Relaxed structures: SrNb2C2

Biaxial strain was applied to SrNb2C2 in the (001) plane. Positive strain is tensile. Indices refer to the conventional cell of the ordered crystal (P2/m). The atoms and the rest of the lattice relaxed, so that the only stress is the imposed one.

SrNb2C2 (P2/m), -1% biaxial strain in the (001) plane, relaxed in r2SCAN (VASP):
{"group": "P2/m", "cell": {"a": 4.983, "b": 3.236, "c": 5.818, "beta": 112.35}, "sites": [["C", "1b", 0, 0.5, 0], ["C", "1g", 0.5, 0, 0.5], ["Nb", "2m", 0.3091, 0, 0.1275], ["Sr", "1f", 0, 0.5, 0.5]]}

SrNb2C2 (P2/m), -1% biaxial strain in the (001) plane, relaxed in PBEsol (VASP):
{"group": "P2/m", "cell": {"a": 4.934, "b": 3.17, "c": 5.797, "beta": 111.94}, "sites": [["C", "1b", 0, 0.5, 0], ["C", "1g", 0.5, 0, 0.5], ["Nb", "2m", 0.3112, 0, 0.1266], ["Sr", "1f", 0, 0.5, 0.5]]}

SrNb2C2 (P2/m), -2% biaxial strain in the (001) plane, relaxed in r2SCAN (VASP):
{"group": "P2/m", "cell": {"a": 4.933, "b": 3.204, "c": 5.837, "beta": 111.8}, "sites": [["C", "1b", 0, 0.5, 0], ["C", "1g", 0.5, 0, 0.5], ["Nb", "2m", 0.3107, 0, 0.1288], ["Sr", "1f", 0, 0.5, 0.5]]}

SrNb2C2 (P2/m), -2% biaxial strain in the (001) plane, relaxed in PBEsol (VASP):
{"group": "P2/m", "cell": {"a": 4.884, "b": 3.138, "c": 5.821, "beta": 111.34}, "sites": [["C", "1b", 0, 0.5, 0], ["C", "1g", 0.5, 0, 0.5], ["Nb", "2m", 0.3129, 0, 0.1281], ["Sr", "1f", 0, 0.5, 0.5]]}

SrNb2C2 (P2/m), -3% biaxial strain in the (001) plane, relaxed in r2SCAN (VASP):
{"group": "P2/m", "cell": {"a": 4.882, "b": 3.171, "c": 5.86, "beta": 111.2}, "sites": [["C", "1b", 0, 0.5, 0], ["C", "1g", 0.5, 0, 0.5], ["Nb", "2m", 0.3122, 0, 0.1301], ["Sr", "1f", 0, 0.5, 0.5]]}

SrNb2C2 (P2/m), -3% biaxial strain in the (001) plane, relaxed in PBEsol (VASP):
{"group": "P2/m", "cell": {"a": 4.834, "b": 3.106, "c": 5.848, "beta": 110.74}, "sites": [["C", "1b", 0, 0.5, 0], ["C", "1g", 0.5, 0, 0.5], ["Nb", "2m", 0.3147, 0, 0.1297], ["Sr", "1f", 0, 0.5, 0.5]]}

SrNb2C2 (P2/m), -3% biaxial strain in the (001) plane, other dimensions held, relaxed in r2SCAN (VASP):
{"group": "P2/m", "cell": {"a": 4.882, "b": 3.171, "c": 5.778, "beta": 112.25}, "sites": [["C", "1b", 0, 0.5, 0], ["C", "1g", 0.5, 0, 0.5], ["Nb", "2m", 0.313, 0, 0.1275], ["Sr", "1f", 0, 0.5, 0.5]]}

SrNb2C2 (P2/m), -3% biaxial strain in the (001) plane, other dimensions held, relaxed in PBEsol (VASP):
{"group": "P2/m", "cell": {"a": 4.834, "b": 3.106, "c": 5.751, "beta": 111.92}, "sites": [["C", "1b", 0, 0.5, 0], ["C", "1g", 0.5, 0, 0.5], ["Nb", "2m", 0.3157, 0, 0.1264], ["Sr", "1f", 0, 0.5, 0.5]]}
